Relaxed structures from a DFT study of interstitial O near the interface of SiO2 on Si3N4

They can include metastable forms and reference structures, such as a clean host or a free molecule. Learned potentials proposed many of the starting structures, and made any amorphous part.

A periodic cell (H11N81O76Si97, charge -2), relaxed in r2SCAN:
265
Lattice="11.3 0 0 0 11.3 0 0.0291 0.0511 25.4063" pbc="T T T"
O 6.295 10.081 0.079
Si 6.873 8.566 0.205
N 1.763 6.429 0.293
Si 3.22 9.67 0.28
O 10.512 10.552 0.299
O 8.979 5.901 0.372
N 10.709 7.834 0.399
Si 9.645 2.212 0.67
O 4.995 5.87 0.753
N 4.19 8.299 0.762
O 11.106 2.906 0.866
N 1.682 9.215 0.86
Si 1.17 1.971 1.033
N 3.789 11.081 1.038
Si 6.131 4.76 1.082
Si 5.527 10.865 1.236
N 8.332 3.071 1.282
Si 3.482 3.808 1.308
Si 10.007 6.599 1.419
N 6.295 0.997 1.543
O 2.565 2.509 1.636
N 5.097 3.466 1.668
N 9.274 0.826 1.796
N 6.646 7.897 1.776
Si 1.517 6.104 1.932
Si 10.635 11.086 1.87
N 11.193 5.481 1.983
Si 7.787 1.558 2.05
N 0.68 0.846 2.182
N 2.713 4.963 2.279
Si 5.045 8.341 2.325
N 7.113 5.248 2.431
Si 1.325 9.125 2.578
Si 5.52 2.103 2.667
N 5.231 9.977 2.733
Si 8.041 3.854 2.803
N 11.001 9.722 2.828
Si 3.773 10.922 2.835
N 9.165 7.099 2.901
Si 7.413 6.901 2.955
H 10.278 9.024 2.968
N 1.517 7.476 3.063
N 7.073 2.494 3.377
H 3.696 6.764 3.436
N 4.34 1.137 3.503
Si 10.984 4.613 3.466
N 2.4 10.125 3.499
N 4.423 7.435 3.642
N 0.885 3.419 3.695
N 9.479 3.855 3.749
Si 0.699 1.693 3.792
Si 2.425 4.23 3.801
H 9.736 1.931 4.105
N 10.45 1.283 4.403
N 3.634 3.452 4.618
N 11.191 5.993 4.63
Si 9.697 6.745 4.566
N 6.847 7.405 4.552
Si 1.435 6.83 4.744
N 1.966 1.129 4.803
N 2.466 5.544 4.815
Si 3.547 1.82 4.89
Si 5.255 7.202 5.138
Si 1.903 10.717 5.088
N 8.482 5.592 5.158
H 7.398 2.47 5.265
Si 9.031 4.033 5.48
N 0.322 10.457 5.656
Si 10.267 0.37 5.785
N 9.28 7.85 5.837
N 4.938 5.687 5.945
Si 7.8 6.9 5.921
N 8.069 2.725 5.993
Si 3.471 4.734 6.039
N 1.884 7.724 6.168
N 3.101 10.195 6.237
H 10.967 4.887 6.34
N 8.898 10.761 6.298
N 4.197 1.559 6.457
N 5.075 8.301 6.522
H 5.577 10.691 6.476
N 10.241 4.24 6.624
Si 3.368 8.558 6.77
Si 9.281 9.16 6.901
Si 4.314 11.226 6.975
N 10.754 0.924 7.297
Si 4.37 3.045 7.4
N 2.239 5.208 7.383
Si 5.811 5.329 7.401
N 7.024 6.63 7.402
Si 0.359 10.699 7.359
Si 7.432 2.542 7.604
N 6.076 3.609 7.633
Si 1.837 6.814 7.716
Si 6.329 8.202 7.842
N 7.697 9.229 7.76
Si 7.95 10.977 7.801
N 6.774 0.953 7.988
N 10.753 9.366 7.954
N 1.626 0.238 8.141
Si 10.286 3.812 8.246
N 0.617 3.184 8.328
N 3.165 7.747 8.307
Si 0.539 1.527 8.437
N 8.929 2.775 8.545
Si 2.024 4.078 8.634
N 4.217 11.049 8.712
N 3.336 3.011 8.803
N 4.915 5.614 8.827
N 0.579 7.048 8.915
N 8.89 11.244 9.221
Si 0.256 8.685 9.293
Si 5.64 0.573 9.382
Si 4.297 7.075 9.424
Si 2.603 11.042 9.44
N 10.241 4.926 9.548
H 5.185 4.951 9.544
N 5.603 8.222 9.458
Si 9.407 1.538 9.639
N 1.716 9.601 9.881
N 11.085 1.312 10.002
H 9.359 4.98 10.035
N 1.732 4.942 10.116
Si 0.269 5.816 10.138
Si 3.669 2.264 10.339
N 6.515 10.677 10.287
N 5.234 1.795 10.359
N 2.387 1.029 10.654
Si 8.066 11.233 10.713
Si 5.88 9.217 10.836
N 10.912 8.761 10.892
N 3.865 6.585 11.037
H 8.813 7.112 11.011
N 8.485 1.625 11.067
Si 2.9 5.119 11.335
Si 0.713 0.936 11.374
N 3.462 3.529 11.492
Si 1.181 9.284 11.473
Si 10 7.589 11.735
N 11.191 6.306 11.798
O 7.025 8.804 11.969
N 4.491 9.27 11.952
Si 3.771 7.729 12.314
N 0.952 10.738 12.307
N 8.734 10.783 12.279
N 2.039 8.082 12.438
Si 9.158 1.192 12.55
N 10.855 1.685 12.661
O 3.622 2.914 12.777
O 2.25 5.467 12.801
Si 1.154 6.656 12.918
Si 7.442 9.994 13.033
O 5.501 4.7 13.077
N 6.125 11.178 13.176
N 9.654 8.157 13.316
Si 4.641 10.329 13.368
H 10.173 9.007 13.511
O 3.26 11.137 13.627
O 8.188 1.611 13.816
O 7.479 6.724 13.791
N 4.672 7.11 13.759
Si 1.683 10.787 13.833
Si 4.663 3.52 13.857
Si 6.006 6.005 13.901
Si 6.671 1.153 14.207
Si 0.197 1.981 14.198
O 5.701 2.407 14.348
O 1.293 3.161 14.361
O 0.799 6.888 14.505
Si 8.43 7.895 14.466
O 0.953 0.629 14.685
N 7.592 9.381 14.658
O 1.406 9.472 14.723
N 4.878 9.581 14.953
O 3.703 3.86 15.163
Si 4.493 7.958 15.25
O 10.365 2.29 15.31
O 6.253 5.245 15.337
Si 1.476 8.037 15.438
O 6.62 0.409 15.666
Si 2.254 3.324 15.665
Si 6.354 10.098 15.699
O 3.007 7.681 15.8
O 9.073 7.64 15.933
O 2.396 1.858 16.412
O 5.541 7.407 16.392
O 1.479 4.362 16.683
Si 6.263 5.994 16.756
Si 10.269 1.974 16.879
O 10.371 5.67 16.904
O 0.777 8.175 16.89
O 8.762 1.523 17.168
O 0.056 0.88 17.342
Si 9.224 6.746 17.261
O 6.193 9.827 17.316
Si 1.661 0.819 17.459
O 7.721 6.14 17.459
O 1.965 10.499 17.51
Si 0.128 4.636 17.555
O 5.388 5.07 17.712
O 10.594 3.277 17.765
Si 1.196 9.18 18.102
O 4.624 2.72 18.353
Si 7.948 1.746 18.533
O 7.22 3.196 18.533
Si 5.845 10.692 18.642
O 6.835 0.636 18.719
Si 5.742 3.848 18.691
O 9.637 7.499 18.652
O 11.084 9.672 18.738
O 4.386 0.088 18.769
O 2.23 1.433 18.858
O 0.48 5.19 19.016
Si 3.816 1.56 19.153
O 2.054 8.315 19.205
Si 9.964 8.822 19.541
O 9.007 1.495 19.723
O 8.555 9.573 19.774
O 6.025 9.798 19.992
O 5.708 4.555 20.14
O 3.832 6.515 20.201
Si 2.508 7.425 20.501
Si 0.732 4.959 20.588
O 3.961 2.074 20.679
O 1.846 3.783 20.701
Si 7.38 9.804 20.884
O 1.349 6.403 21.045
O 10.596 8.704 21.043
Si 4.839 5.558 21.064
Si 8.96 0.962 21.249
O 10.659 4.515 21.374
Si 3.137 3.201 21.497
O 7.67 11.286 21.529
O 10.245 11.335 21.566
O 2.911 8.441 21.704
O 5.825 6.476 21.93
O 3.996 4.498 21.962
O 7.316 8.645 22.01
O 8.953 2.368 22.061
Si 10.844 9.932 22.113
O 1.127 10.236 22.317
Si 10.046 3.49 22.514
O 2.656 2.397 22.784
Si 6.835 7.329 22.858
Si 2.189 9.181 22.941
O 11.288 2.59 22.997
O 8.11 6.4 23.252
O 10.136 9.45 23.471
Si 1.413 2.865 23.674
O 1.442 4.551 23.705
O 9.355 4.263 23.756
O 1.26 8.13 23.757
O 3.664 6.489 23.961
O 3.221 9.795 24.03
N 6.115 7.715 24.353
Si 8.338 5.316 24.458
Si 2.52 5.454 24.551
H 9.518 1.771 24.71
O 1.531 1.794 24.881
O 6.923 4.718 25.01
Si 4.7 7.104 25.092
Si 9.96 9.238 25.065
O 3.337 4.191 25.152
O 8.436 8.848 25.278
Si 1.064 7.958 25.355

A periodic cell (H11N81O76Si97), relaxed in r2SCAN:
265
Lattice="11.3 0 0 0 11.3 0 0.0291 0.0511 25.4063" pbc="T T T"
O 6.304 10.163 0.122
Si 6.872 8.638 0.209
N 1.794 6.48 0.302
Si 3.219 9.758 0.282
O 10.491 10.605 0.316
O 9.01 5.896 0.368
N 10.721 7.882 0.402
Si 9.634 2.263 0.685
O 4.987 5.942 0.789
N 4.19 8.386 0.786
N 1.676 9.295 0.841
O 11.091 2.957 0.92
Si 1.158 2.024 1.066
Si 6.117 4.821 1.094
N 3.783 11.169 1.083
N 8.31 3.115 1.288
Si 3.484 3.832 1.311
Si 5.516 10.934 1.273
Si 10.018 6.637 1.394
N 6.268 1.06 1.632
O 2.564 2.544 1.682
N 5.089 3.53 1.738
N 9.261 0.884 1.833
N 6.64 7.988 1.801
Si 1.534 6.152 1.926
Si 10.616 11.142 1.881
N 11.213 5.53 1.983
Si 7.778 1.618 2.083
N 0.667 0.904 2.23
N 2.717 4.979 2.296
Si 5.039 8.435 2.347
N 7.111 5.311 2.433
Si 1.312 9.222 2.543
Si 5.524 2.179 2.749
Si 8.042 3.921 2.792
N 10.988 9.786 2.845
N 5.214 10.071 2.788
Si 7.409 6.96 2.936
N 9.165 7.134 2.889
H 10.282 9.059 2.917
Si 3.77 11.042 2.891
N 1.488 7.571 3.019
N 7.087 2.577 3.419
Si 10.984 4.659 3.446
H 3.662 6.881 3.455
N 2.382 10.214 3.499
N 4.323 1.284 3.678
N 0.884 3.472 3.732
N 9.489 3.895 3.729
N 4.423 7.509 3.665
Si 0.703 1.745 3.833
Si 2.394 4.283 3.82
H 9.711 1.902 4.077
N 10.459 1.347 4.459
Si 9.685 6.771 4.537
N 11.186 6.041 4.627
N 6.85 7.417 4.565
N 2.459 5.73 4.669
Si 1.368 6.967 4.669
N 1.957 1.194 4.902
N 3.445 3.574 4.97
Si 3.515 1.919 5.142
Si 5.266 7.249 5.139
Si 1.884 10.766 5.077
N 8.489 5.607 5.158
H 7.375 2.511 5.257
Si 9.033 4.047 5.448
N 0.322 10.478 5.668
Si 10.286 0.391 5.803
N 9.285 7.864 5.825
Si 3.326 5.051 5.918
Si 7.813 6.911 5.919
N 8.038 2.771 5.996
N 4.9 5.699 5.996
N 1.859 7.785 6.132
N 3.065 10.226 6.226
H 10.948 4.894 6.322
N 8.918 10.774 6.291
H 5.507 10.829 6.386
N 5.073 8.336 6.524
N 10.245 4.214 6.593
Si 3.357 8.598 6.743
N 4.088 1.654 6.799
Si 9.306 9.166 6.878
Si 4.241 11.225 6.998
N 10.772 0.921 7.331
N 2.217 5.249 7.264
Si 5.817 5.328 7.427
N 7.02 6.628 7.387
Si 0.387 10.713 7.37
Si 7.473 2.529 7.601
N 6.086 3.596 7.748
Si 1.782 6.885 7.666
N 7.716 9.228 7.749
Si 6.343 8.212 7.835
Si 8.006 10.96 7.783
N 6.798 0.905 7.948
N 10.745 9.405 7.953
N 1.656 0.247 8.188
Si 4.674 2.64 8.224
Si 10.26 3.795 8.212
N 0.611 3.178 8.3
N 3.127 7.775 8.266
Si 0.552 1.522 8.469
N 8.944 2.721 8.557
Si 1.919 4.183 8.557
N 4.229 10.836 8.7
N 4.914 5.68 8.798
N 0.485 7.078 8.813
N 3.361 3.441 8.99
Si 5.672 0.367 9.242
N 8.876 11.225 9.246
Si 0.213 8.7 9.287
Si 4.293 7.146 9.365
N 5.611 8.262 9.438
N 10.147 4.95 9.471
Si 2.62 10.986 9.47
H 5.186 5.094 9.579
Si 9.43 1.502 9.685
N 5.054 1.815 9.762
N 1.693 9.575 9.889
N 11.128 1.292 10.041
H 9.3 4.887 10.016
N 1.611 5.077 9.965
Si 0.144 5.872 10.067
N 3.635 3.713 10.436
N 6.465 10.704 10.37
N 2.463 0.965 10.741
Si 8.062 11.2 10.744
Si 3.79 2.101 10.949
N 3.875 6.617 10.945
N 10.9 8.702 10.894
Si 5.859 9.185 10.87
Si 2.912 5.162 11.031
H 8.794 7.081 11.015
N 8.496 1.581 11.114
Si 0.704 0.832 11.44
Si 1.183 9.182 11.481
N 11.158 6.243 11.761
Si 9.978 7.537 11.757
O 7.019 8.749 11.952
N 4.474 9.23 11.969
Si 3.776 7.666 12.295
N 0.983 10.629 12.329
N 8.72 10.694 12.273
N 2.037 7.943 12.382
O 4.117 2.298 12.538
O 2.285 5.266 12.55
Si 9.171 1.08 12.592
N 10.857 1.544 12.686
Si 1.196 6.477 12.832
O 5.454 4.541 12.971
Si 7.442 9.9 13.065
N 6.128 11.106 13.214
N 9.629 8.054 13.34
Si 4.639 10.251 13.427
H 10.213 8.83 13.636
Si 4.742 3.242 13.707
O 7.438 6.599 13.749
N 4.662 6.987 13.694
O 3.246 11.044 13.688
Si 5.97 5.837 13.838
O 8.261 1.44 13.899
Si 1.677 10.643 13.882
Si 0.191 1.819 14.23
O 1.351 2.939 14.237
Si 6.731 1.029 14.298
O 5.875 2.361 14.419
O 0.908 6.673 14.437
Si 8.388 7.753 14.469
O 0.871 0.431 14.736
O 1.443 9.269 14.677
N 7.569 9.255 14.667
O 3.681 3.628 14.897
N 4.875 9.45 14.958
Si 4.521 7.812 15.215
O 10.415 2.254 15.336
O 6.209 5.082 15.267
Si 1.524 7.839 15.416
Si 2.274 3.159 15.567
O 6.627 0.258 15.724
Si 6.342 9.949 15.747
O 3.055 7.498 15.79
O 9.054 7.507 15.922
O 5.631 7.282 16.3
O 2.396 1.726 16.367
O 1.508 4.238 16.552
Si 6.291 5.837 16.689
Si 10.287 1.922 16.909
O 10.432 5.588 16.883
O 0.818 8.024 16.856
O 8.758 1.524 17.143
O 0.045 0.793 17.35
Si 9.239 6.612 17.253
O 7.754 5.939 17.386
O 6.138 9.689 17.352
Si 1.653 0.717 17.451
Si 0.207 4.554 17.512
O 1.948 10.397 17.467
O 5.37 4.981 17.662
O 10.668 3.211 17.787
Si 1.193 9.068 18.063
O 4.581 2.679 18.38
Si 7.93 1.689 18.511
O 7.178 3.122 18.536
O 6.856 0.536 18.656
Si 5.714 3.797 18.695
O 9.599 7.386 18.651
O 11.062 9.537 18.666
Si 5.83 10.619 18.653
O 4.384 0.037 18.775
O 2.217 1.352 18.838
O 0.61 5.127 18.956
Si 3.794 1.499 19.172
O 2.064 8.26 19.19
Si 9.947 8.731 19.522
O 9.001 1.46 19.691
O 8.546 9.496 19.757
O 6.017 9.761 20.019
O 5.713 4.553 20.12
O 3.846 6.495 20.22
Si 2.518 7.398 20.505
Si 0.763 4.924 20.553
O 3.933 2.004 20.702
O 1.862 3.743 20.723
Si 7.39 9.776 20.878
O 1.353 6.373 21.03
O 10.599 8.68 21.027
Si 4.856 5.538 21.073
Si 8.975 0.943 21.22
O 10.671 4.494 21.322
Si 3.154 3.166 21.516
O 7.691 11.261 21.505
O 10.265 11.32 21.526
O 2.917 8.429 21.703
O 8.975 2.35 22.032
O 4.025 4.462 21.967
O 5.828 6.455 21.963
O 7.322 8.643 22.028
Si 10.856 9.921 22.08
O 1.138 10.233 22.288
Si 10.045 3.493 22.48
O 2.668 2.404 22.83
Si 6.825 7.343 22.874
Si 2.209 9.202 22.927
O 11.288 2.623 23.018
O 8.106 6.435 23.285
O 10.158 9.48 23.468
Si 1.413 2.897 23.687
O 9.325 4.267 23.718
O 1.454 4.582 23.732
O 1.284 8.156 23.76
O 3.683 6.532 23.978
O 3.225 9.847 24.032
N 6.111 7.776 24.372
Si 8.337 5.325 24.452
Si 2.541 5.49 24.552
H 9.529 1.806 24.73
O 1.516 1.849 24.922
O 6.911 4.761 25.032
Si 4.697 7.172 25.114
Si 9.964 9.286 25.057
O 3.365 4.23 25.166
O 8.441 8.895 25.295
Si 1.078 8.006 25.351

A periodic cell (H11N81O76Si97), relaxed in r2SCAN:
265
Lattice="11.3 0 0 0 11.3 0 0.0291 0.0511 25.4063" pbc="T T T"
O 6.301 10.144 0.114
Si 6.869 8.623 0.223
N 1.79 6.472 0.313
Si 3.213 9.74 0.283
O 10.498 10.595 0.311
O 8.985 5.91 0.377
N 10.718 7.87 0.407
Si 9.634 2.258 0.673
O 4.978 5.935 0.791
N 4.185 8.374 0.793
N 1.672 9.276 0.847
O 11.092 2.949 0.91
Si 1.157 2.013 1.05
Si 6.112 4.816 1.086
N 3.778 11.157 1.06
N 8.311 3.11 1.28
Si 3.477 3.831 1.306
Si 5.513 10.924 1.256
Si 10.01 6.629 1.401
N 6.272 1.052 1.591
O 2.558 2.541 1.665
N 5.085 3.523 1.716
N 9.263 0.876 1.819
N 6.629 7.973 1.814
Si 1.527 6.139 1.937
Si 10.617 11.132 1.874
N 11.205 5.516 1.984
Si 7.778 1.607 2.061
N 0.673 0.887 2.21
N 2.713 4.968 2.308
N 7.104 5.294 2.431
Si 5.031 8.427 2.354
Si 1.304 9.2 2.547
Si 5.522 2.165 2.704
Si 8.038 3.904 2.79
N 10.981 9.773 2.839
N 5.208 10.068 2.775
Si 7.398 6.939 2.944
N 9.154 7.122 2.893
H 10.27 9.054 2.929
Si 3.756 11.029 2.854
N 1.479 7.552 3.045
N 7.077 2.555 3.399
Si 10.982 4.63 3.44
H 3.631 6.9 3.467
N 2.383 10.193 3.481
N 4.304 1.275 3.596
N 0.879 3.438 3.727
N 9.493 3.862 3.724
N 4.41 7.505 3.678
Si 0.706 1.707 3.817
Si 2.386 4.254 3.826
H 9.72 1.876 4.082
N 10.463 1.295 4.437
Si 9.664 6.732 4.532
N 11.169 6.01 4.629
N 6.836 7.396 4.575
N 2.431 5.689 4.695
Si 1.351 6.936 4.697
N 1.961 1.151 4.882
N 3.437 3.535 4.971
Si 3.529 1.868 5.065
N 8.447 5.563 5.118
Si 5.252 7.228 5.148
Si 1.897 10.724 5.071
H 7.44 2.445 5.202
Si 9.041 4.026 5.446
N 0.331 10.42 5.651
Si 10.285 0.325 5.771
N 9.275 7.791 5.846
Si 3.312 5.008 5.93
Si 7.793 6.857 5.921
N 8.098 2.697 5.951
N 4.872 5.684 6.008
N 1.858 7.726 6.181
N 3.095 10.151 6.193
N 8.93 10.692 6.276
H 10.868 4.996 6.364
H 5.6 10.665 6.354
N 4.228 1.517 6.609
N 10.189 4.295 6.642
N 5.079 8.291 6.551
Si 3.364 8.537 6.773
Si 9.304 9.095 6.893
Si 4.33 11.118 6.906
N 10.746 0.867 7.304
N 2.256 5.203 7.316
Si 5.799 5.291 7.422
N 7.011 6.575 7.4
Si 0.366 10.652 7.355
Si 7.492 2.494 7.54
N 6.088 3.563 7.602
Si 1.82 6.823 7.711
N 7.717 9.179 7.766
Si 8.017 10.914 7.765
N 6.823 0.87 7.891
Si 6.343 8.162 7.858
Si 4.699 2.554 7.981
N 10.762 9.317 7.951
N 1.643 0.204 8.122
Si 10.257 3.801 8.239
N 0.587 3.163 8.275
N 3.169 7.704 8.302
Si 0.544 1.496 8.409
N 8.933 2.724 8.524
Si 1.957 4.093 8.566
N 4.248 10.82 8.639
N 3.255 3.085 8.716
N 4.905 5.565 8.841
N 0.561 6.989 8.899
Si 5.68 0.372 9.194
N 8.877 11.207 9.229
Si 0.244 8.634 9.297
Si 4.308 7.051 9.429
Si 2.622 10.941 9.391
N 5.625 8.19 9.474
Si 9.424 1.497 9.635
N 5.09 1.866 9.591
N 10.228 4.878 9.571
H 5.259 4.993 9.601
N 1.717 9.541 9.863
N 11.114 1.284 9.987
N 1.737 4.913 10.075
H 9.381 4.862 10.12
Si 3.538 2.266 10.222
Si 0.256 5.772 10.157
N 6.461 10.714 10.339
N 2.443 0.969 10.604
Si 8.059 11.224 10.726
N 10.923 8.71 10.896
Si 5.873 9.189 10.862
N 3.886 6.552 11.03
H 8.818 7.072 11.036
N 8.49 1.614 11.056
Si 2.933 5.083 11.287
Si 0.704 0.881 11.38
N 3.606 3.497 11.402
Si 1.2 9.226 11.47
N 11.198 6.258 11.806
Si 10.004 7.549 11.762
O 7.05 8.804 11.951
N 4.493 9.24 11.959
Si 3.788 7.688 12.326
N 0.999 10.697 12.284
N 8.733 10.77 12.271
N 2.053 8.016 12.411
Si 9.164 1.174 12.553
N 10.868 1.638 12.646
O 3.716 2.852 12.685
O 2.261 5.382 12.747
Si 1.18 6.59 12.917
O 5.514 4.683 13.058
Si 7.453 9.975 13.052
N 6.129 11.165 13.166
N 9.662 8.127 13.333
Si 4.652 10.302 13.39
H 10.232 8.934 13.567
O 3.274 11.125 13.615
O 8.193 1.593 13.807
Si 4.681 3.5 13.839
O 7.481 6.713 13.799
N 4.675 7.079 13.757
Si 1.704 10.748 13.836
Si 6.018 5.977 13.911
Si 6.681 1.129 14.223
Si 0.205 1.937 14.199
O 5.714 2.385 14.329
O 1.317 3.103 14.32
O 0.849 6.831 14.5
Si 8.435 7.874 14.491
O 0.939 0.57 14.673
O 1.448 9.408 14.682
N 7.594 9.364 14.664
N 4.887 9.553 14.954
O 3.692 3.832 15.105
O 10.371 2.265 15.292
O 6.251 5.203 15.334
Si 4.509 7.927 15.258
Si 1.503 7.992 15.448
Si 2.253 3.293 15.647
O 6.623 0.383 15.668
Si 6.356 10.073 15.726
O 3.032 7.64 15.817
O 9.079 7.642 15.952
O 2.393 1.833 16.392
O 5.592 7.386 16.364
O 1.482 4.347 16.641
Si 6.287 5.962 16.756
Si 10.266 1.973 16.874
O 10.404 5.684 16.896
O 0.787 8.167 16.88
O 8.751 1.544 17.152
O 0.053 0.878 17.332
Si 9.243 6.734 17.278
O 6.17 9.812 17.332
O 7.747 6.1 17.443
Si 1.657 0.813 17.465
Si 0.147 4.633 17.543
O 1.96 10.494 17.5
O 10.6 3.283 17.739
O 5.389 5.069 17.716
Si 1.193 9.177 18.102
O 4.612 2.735 18.374
Si 7.944 1.752 18.528
O 7.211 3.198 18.546
O 6.839 0.631 18.695
Si 5.737 3.856 18.713
O 9.637 7.487 18.67
O 11.075 9.66 18.726
Si 5.835 10.698 18.657
O 4.38 0.1 18.778
O 2.223 1.443 18.853
O 0.513 5.178 19.003
Si 3.807 1.57 19.17
O 2.057 8.322 19.201
Si 9.961 8.822 19.551
O 9.011 1.498 19.709
O 8.55 9.568 19.783
O 6.02 9.811 20.005
O 5.71 4.579 20.154
O 3.836 6.534 20.216
Si 2.51 7.441 20.506
Si 0.736 4.974 20.585
O 3.946 2.079 20.698
O 1.843 3.794 20.725
Si 7.378 9.823 20.891
O 1.346 6.42 21.04
Si 4.841 5.579 21.081
O 10.603 8.726 21.052
Si 8.961 0.982 21.24
O 10.655 4.542 21.368
Si 3.138 3.217 21.514
O 7.67 11.308 21.523
O 10.246 0.058 21.571
O 2.909 8.467 21.706
O 8.953 2.391 22.047
O 3.996 4.517 21.979
O 5.814 6.499 21.963
O 7.305 8.68 22.034
Si 10.844 9.957 22.115
O 1.124 10.265 22.334
Si 10.034 3.519 22.502
O 2.656 2.428 22.813
Si 6.822 7.367 22.875
Si 2.196 9.214 22.94
O 11.275 2.632 23.017
O 8.101 6.448 23.278
O 10.134 9.476 23.481
Si 1.403 2.904 23.681
O 9.326 4.283 23.749
O 1.441 4.59 23.734
O 1.277 8.153 23.762
O 3.673 6.538 23.981
O 3.225 9.838 24.038
N 6.111 7.768 24.382
Si 8.325 5.343 24.455
Si 2.533 5.493 24.553
H 9.528 1.802 24.719
O 1.514 1.843 24.904
O 6.902 4.766 25.024
Si 4.693 7.166 25.118
Si 9.959 9.275 25.07
O 3.356 4.231 25.161
O 8.44 8.884 25.328
Si 1.073 7.994 25.354
